Relaxed crystal structures

Na2FeF6 (P-31m), relaxed in r2SCAN+U:
{"group": "P-31m", "cell": {"a": 5.344, "c": 4.567}, "sites": [["Na", "2c", "1/3", "2/3", 0], ["Fe", "1b", 0, 0, 0.5], ["F", "6k", 0.2841, 0, 0.2703]]}

FeF3 (R-3c), relaxed in PBE+U:
{"group": "R-3c", "cell": {"a": 5.396, "c": 13.528}, "sites": [["Fe", "6b", 0, 0, 0], ["F", "18e", 0.5652, 0, 0.25]]}

FeF3 (Im-3), relaxed in PBE+U:
{"group": "Im-3", "cell": {"a": 7.723}, "sites": [["Fe", "8c", 0.25, 0.25, 0.25], ["F", "24g", 0, 0.276, 0.2209]]}
